Crystal record: HfAgGa (Amm2)

HfAgGa was derived from ScAgGa (Imm2; itself a constructed crystal) by replacing Sc by Hf.

We optimised the atoms and lattice with plane-wave r2SCAN in our DFT code, keeping the symmetry. For comparison we relaxed it with the hybrid HSE06 (our DFT code).

Computing times, on virtual CPUs of a shared AMD EPYC server
Method | k-points | One run
r2SCAN (our DFT code) | 10×10×10 | 2.4 min on 1 CPU
r2SCAN+SOC (our DFT code) | 10×10×10 | 1.7 min on 4 CPUs
MS-B86bl (VASP) | 10×10×10 | not given
HSE03 (our DFT code) | 8×8×8 | 56 s on 8 CPUs
HSE06 (our DFT code) | 8×8×8 | 65 s on 8 CPUs
One run is the wall time to compute the 6-atom cell from scratch, at fixed geometry with those k-points, plus any analysis of its bands, orbitals and charges, which differs between methods.

To within 0.02 Å, the relaxed crystal has the higher symmetry P-6m2. In a test of crystals so near a higher symmetry, about one in twenty had stopped over 1 meV per atom short of its minimum. The plasma energy is the unscreened one, from the bands' slopes on the Fermi surface, which was sampled on a fine grid of its own, and not on the k-mesh. It is not the plasmon's energy, which is shifted by transitions between bands. Among metals that have been measured, Drude fits to optical data mostly come within 10% of such values for simple and noble metals. They are up to about 40% lower for transition metals and their compounds, and lower still for strongly correlated ones. The mean over directions is a root mean square. Spin-orbit coupling can matter with Hf: in tests on metals with 5d elements, it lowered the plasma energy by 5% typically and 17% at most. The product ρλ of resistivity and mean free path follows from the Fermi surface alone, which was sampled on a fine grid of its own, and not on the k-mesh. It assumes one mean free path λ for all electrons, and gives neither ρ nor λ by itself. The smaller it is, the less resistivity a thin film's or wire's surfaces add. As a guide to real films it is rough: among metals that have been measured, fits to resistivity against thickness match it for some, and are larger for most, at times tenfold. The mean over directions is a harmonic one. Spin-orbit coupling can matter with Hf: in tests on W and Pt, it raised ρλ by 10 to 25%. HSE06 tends to make a metal's bands too wide and its moments too large, so a GGA is often nearer to measurement.

{"space_group": "Amm2 (No. 38)", "abc_angstrom": [3.087, 4.474, 7.742], "angles": [90, 90, 90], "sites": [["Hf", "2a", 0, 0, 0.0217], ["Ga", "2b", 0.5, 0, 0.6885], ["Ag", "2b", 0.5, 0, 0.355]]}

At 0 K, PBEsol in our DFT code finds an imaginary vibration in a supercell of 192 atoms, which may only come from too few k-points, though HSE06 finds no imaginary vibration at the zone centre.

Method | Formation energy (eV/atom) | Volume per atom (Å³) | Drude plasma energy (mean over directions), in eV | Resistivity times mean free path, ρλ (mean over directions), in 10⁻¹⁶ Ω m²
r2SCAN | −0.263 | 17.82 | 4.47 | 14.0
HSE06 | −0.266 | 18.06 | n/a | n/a

It has no band gap in r2SCAN. It has none in HSE03 or HSE06 either.